Relaxed point defects in FeCoBe4 (F-43m)

Each is one defect in a periodic cell, named by the atoms that it adds and removes. Nearby atoms may have rearranged, and its site needn't be the most stable one. Unless it was free, the lattice is the bulk crystal's, which may come from another functional.

One Fe vacancy (Be64Co16Fe15, net moment 60.9 μB), relaxed in r2SCAN:
95
Lattice="-5.9062 5.9062 -5.9062 5.9062 5.9062 -5.9062 5.9062 -5.9062 -5.9062" pbc="T T T"
Fe 5.902 2.989 -14.777
Fe 2.959 5.905 -14.769
Be 5.127 5.213 -14.076
Be 8.118 2.221 -14.025
Be 3.691 3.696 -14.03
Be 2.223 8.114 -14.025
Co 4.44 1.48 -13.291
Co 1.474 4.427 -13.283
Be 5.173 3.703 -12.563
Be 3.695 5.176 -12.557
Be 0.741 8.128 -12.551
Be 8.142 0.74 -12.539
Be 0.74 2.199 -12.538
Be 6.653 2.217 -12.55
Be 2.21 6.648 -12.543
Fe 2.96 2.957 -11.821
Fe 0.002 5.901 -11.811
Be 2.192 -0.718 -11.082
Be 3.695 0.738 -11.076
Be 5.173 2.215 -11.076
Be 0.745 3.677 -11.067
Be 6.65 3.691 -11.075
Be 2.216 5.165 -11.072
Be 3.689 6.646 -11.062
Be 0.718 9.62 -11.082
Be 9.669 0.672 -11.022
Be -0.672 2.143 -11.022
Co 4.43 -1.479 -10.329
Co 1.541 1.517 -10.341
Co 7.394 1.472 -10.326
Co -1.472 4.419 -10.326
Co 4.433 4.429 -10.339
Co 1.48 7.383 -10.329
Be 0.64 -0.64 -9.686
Be 2.185 -2.185 -9.6
Be 6.641 -0.744 -9.596
Be 5.166 0.736 -9.597
Be -2.16 2.16 -9.56
Be 3.704 2.22 -9.595
Be 2.223 3.699 -9.594
Be 0.744 5.172 -9.596
Be -0.736 6.647 -9.597
Fe 2.917 0.005 -8.871
Fe 0.001 2.948 -8.863
Fe 5.909 2.955 -8.854
Fe -2.955 5.904 -8.854
Fe 5.907 -2.961 -8.847
Fe 2.961 5.906 -8.847
Be 0.693 0.78 -8.17
Be 8.113 -3.698 -8.113
Be 3.685 -2.211 -8.119
Be 5.163 -0.746 -8.117
Be 6.639 0.739 -8.115
Be 2.211 2.216 -8.124
Be -2.208 3.683 -8.118
Be 3.698 3.699 -8.113
Be -0.739 5.173 -8.115
Be 5.177 5.164 -8.121
Be 0.746 6.649 -8.117
Co 4.434 -4.434 -7.367
Co 1.459 -1.459 -7.401
Co 4.426 1.466 -7.385
Co 1.479 4.433 -7.377
Co -1.496 1.496 -7.344
Be 2.204 0.734 -6.657
Be 0.73 2.211 -6.651
Be 5.167 -2.236 -6.632
Be 3.69 -0.747 -6.644
Be -0.742 3.696 -6.636
Be 5.169 3.684 -6.649
Be -2.222 5.165 -6.644
Be 3.707 5.167 -6.632
Be -3.684 6.644 -6.649
Fe 2.998 -2.997 -5.87
Fe -0.004 0.004 -5.928
Fe 2.95 2.946 -5.915
Fe -2.971 2.971 -5.89
Fe 0.005 5.905 -5.905
Be 2.215 -0.744 -5.169
Be 3.691 0.733 -5.17
Be -0.739 2.217 -5.156
Be 5.168 2.212 -5.17
Be 0.741 3.69 -5.166
Be 2.23 5.161 -5.161
Co 1.477 1.474 -4.433
Co 4.389 4.365 -4.434
Be 2.228 -2.228 -3.695
Be 0.743 -0.743 -3.692
Be -0.739 0.739 -3.682
Be -2.221 2.222 -3.689
Be 3.686 2.202 -3.689
Be 2.207 3.683 -3.688
Be 0.742 0.729 -2.215
Co 1.49 -1.49 -1.494
Be 0.025 -0.025 -0.071

One Co vacancy (Be64Co15Fe16, net moment 62 μB), relaxed in r2SCAN:
95
Lattice="-5.9062 5.9062 -5.9062 5.9062 5.9062 -5.9062 5.9062 -5.9062 -5.9062" pbc="T T T"
Be 6.593 5.188 -15.532
Fe 5.898 2.97 -14.769
Be 5.124 5.219 -14.078
Be 2.214 2.219 -14.021
Be 8.119 2.22 -14.025
Be 3.694 3.7 -14.033
Be 2.221 8.117 -14.026
Co 4.427 1.478 -13.286
Co 4.413 7.397 -13.255
Be 6.649 2.22 -12.554
Be 5.167 3.705 -12.564
Be 3.694 5.174 -12.558
Be 8.131 0.743 -12.544
Be 2.209 6.646 -12.549
Fe 5.914 0.002 -11.813
Fe 2.974 2.976 -11.834
Fe 5.898 5.91 -11.828
Fe 2.943 8.865 -11.804
Be 2.203 -0.734 -11.075
Be 8.127 -0.739 -11.07
Be 3.706 0.741 -11.081
Be 5.167 2.22 -11.079
Be 0.739 3.696 -11.074
Be 6.649 3.695 -11.079
Be 2.214 5.162 -11.078
Be 3.687 6.647 -11.066
Be 0.725 9.61 -11.073
Be 9.657 0.693 -11.029
Be -0.709 2.183 -11.042
Be 1.545 1.524 -10.382
Co 4.416 -1.465 -10.337
Co 7.405 1.474 -10.333
Co -1.466 4.411 -10.339
Co 4.427 4.427 -10.336
Co 1.475 7.385 -10.336
Be 2.203 -2.2 -9.598
Be 6.64 -0.741 -9.598
Be 5.16 0.739 -9.598
Be -2.156 2.171 -9.552
Be 3.706 2.223 -9.6
Be 2.225 3.711 -9.599
Be 0.738 5.167 -9.597
Be -0.741 6.646 -9.6
Fe 2.934 -0.001 -8.858
Fe 8.858 -0.001 -8.858
Fe 5.914 2.954 -8.861
Fe 2.952 5.914 -8.856
Fe -0.015 2.976 -8.85
Be 3.686 -2.207 -8.12
Be 5.161 -0.739 -8.12
Be 6.64 0.739 -8.118
Be 0.687 0.767 -8.141
Be 2.203 2.216 -8.125
Be -2.208 3.688 -8.118
Be 3.686 3.689 -8.123
Be -0.747 5.182 -8.114
Be 5.159 5.162 -8.134
Be 0.739 6.652 -8.119
Co 4.44 -4.426 -7.364
Co 7.373 -1.485 -7.374
Co 1.45 -1.446 -7.413
Co 4.416 1.478 -7.394
Co -4.427 4.434 -7.383
Co 1.48 4.43 -7.386
Be 3.686 -0.739 -6.652
Be 2.203 0.739 -6.658
Be 0.725 2.215 -6.657
Be 5.164 3.692 -6.651
Be -3.681 6.647 -6.664
Be 6.645 -3.691 -6.648
Be 5.166 -2.221 -6.638
Be 6.643 2.217 -6.648
Be -0.742 3.699 -6.645
Be -2.22 5.17 -6.641
Be 3.699 5.165 -6.641
Fe 2.973 -2.973 -5.886
Fe 5.902 0.007 -5.909
Fe 2.943 2.945 -5.911
Fe 5.891 5.897 -5.928
Be 2.213 -0.74 -5.172
Be 3.689 0.734 -5.172
Be -0.743 2.22 -5.161
Be 5.163 2.209 -5.173
Be 0.736 3.696 -5.169
Co 1.475 1.477 -4.431
Co 4.413 4.396 -4.443
Be 2.225 -2.221 -3.695
Be 0.739 -0.74 -3.698
Be -0.741 0.742 -3.693
Be -2.217 2.219 -3.687
Be 3.687 2.207 -3.693
Be 2.209 3.69 -3.692
Fe 2.952 -0.003 -2.96
Fe -0.004 2.957 -2.959
Be 0.738 0.738 -2.214

One Be vacancy (Be63Co16Fe16, net moment 64.1 μB), relaxed in r2SCAN:
95
Lattice="-5.9062 5.9062 -5.9062 5.9062 5.9062 -5.9062 5.9062 -5.9062 -5.9062" pbc="T T T"
Be 2.213 2.213 -14.021
Be 8.117 2.22 -14.027
Be 3.692 3.692 -14.027
Be 5.17 5.17 -14.032
Be 2.22 8.117 -14.027
Co 4.428 1.477 -13.287
Co 1.477 4.428 -13.287
Be 6.645 2.214 -12.551
Be 5.171 3.693 -12.559
Be 3.693 5.171 -12.559
Be 2.214 6.645 -12.551
Be 2.211 0.74 -12.548
Be 0.74 2.211 -12.548
Fe 5.894 0.01 -11.803
Fe 2.958 2.958 -11.788
Fe 8.859 2.95 -11.813
Fe 0.01 5.894 -11.803
Fe 2.95 8.859 -11.813
Be 2.211 -0.735 -11.072
Be 9.6 0.73 -11.083
Be 3.689 0.751 -11.061
Be -0.735 2.211 -11.072
Be 5.165 2.223 -11.066
Be 0.751 3.689 -11.061
Be 6.65 3.692 -11.079
Be 2.223 5.165 -11.066
Be 3.692 6.65 -11.079
Be 0.73 9.6 -11.083
Co 4.448 4.448 -10.373
Co 4.428 -1.474 -10.335
Co 1.497 1.497 -10.316
Co 7.388 1.471 -10.341
Co -1.474 4.428 -10.335
Co 1.471 7.388 -10.341
Be 2.213 -2.209 -9.6
Be 8.117 -2.214 -9.593
Be 0.74 -0.735 -9.602
Be 6.645 -0.739 -9.598
Be -0.735 0.74 -9.602
Be 5.165 0.746 -9.59
Be -2.209 2.213 -9.6
Be 0.746 5.165 -9.59
Be 6.639 5.163 -9.601
Be -0.739 6.645 -9.598
Be 5.163 6.639 -9.601
Be -2.214 8.117 -9.593
Be 3.734 2.264 -9.549
Be 2.264 3.734 -9.549
Fe 2.958 0.024 -8.854
Fe 8.859 0 -8.862
Fe 0.024 2.958 -8.854
Fe 5.907 2.954 -8.859
Fe 2.954 5.907 -8.859
Fe 0 8.859 -8.862
Be 5.121 5.121 -8.166
Be 3.692 -2.215 -8.12
Be 5.171 -0.747 -8.12
Be 6.65 0.734 -8.12
Be 0.751 0.751 -8.124
Be 2.264 2.264 -8.078
Be -2.215 3.692 -8.12
Be -0.747 5.171 -8.12
Be 0.734 6.65 -8.12
Co 1.477 -1.474 -7.385
Co 4.448 1.44 -7.365
Co -1.474 1.477 -7.385
Co 1.44 4.448 -7.365
Co 7.367 4.425 -7.387
Co 4.425 7.367 -7.387
Be 5.121 3.646 -6.692
Be 3.646 5.121 -6.692
Be 5.17 -2.22 -6.643
Be 3.693 -0.747 -6.642
Be 2.223 0.746 -6.647
Be 0.746 2.223 -6.647
Be 6.639 2.211 -6.649
Be -0.747 3.693 -6.642
Be -2.22 5.17 -6.643
Be 2.211 6.639 -6.649
Fe 0.01 0.01 -5.918
Fe 2.954 2.954 -5.906
Fe 5.878 5.878 -5.935
Be 2.214 -0.739 -5.167
Be 3.692 0.734 -5.162
Be -0.739 2.214 -5.167
Be 5.163 2.211 -5.173
Be 0.734 3.692 -5.162
Be 2.211 5.163 -5.173
Co 1.471 1.471 -4.424
Co 4.425 4.425 -4.445
Be 2.22 -2.214 -3.696
Be -2.214 2.22 -3.696
Fe 2.95 0 -2.953
Fe 0 2.95 -2.953
Be 0.73 0.73 -2.212
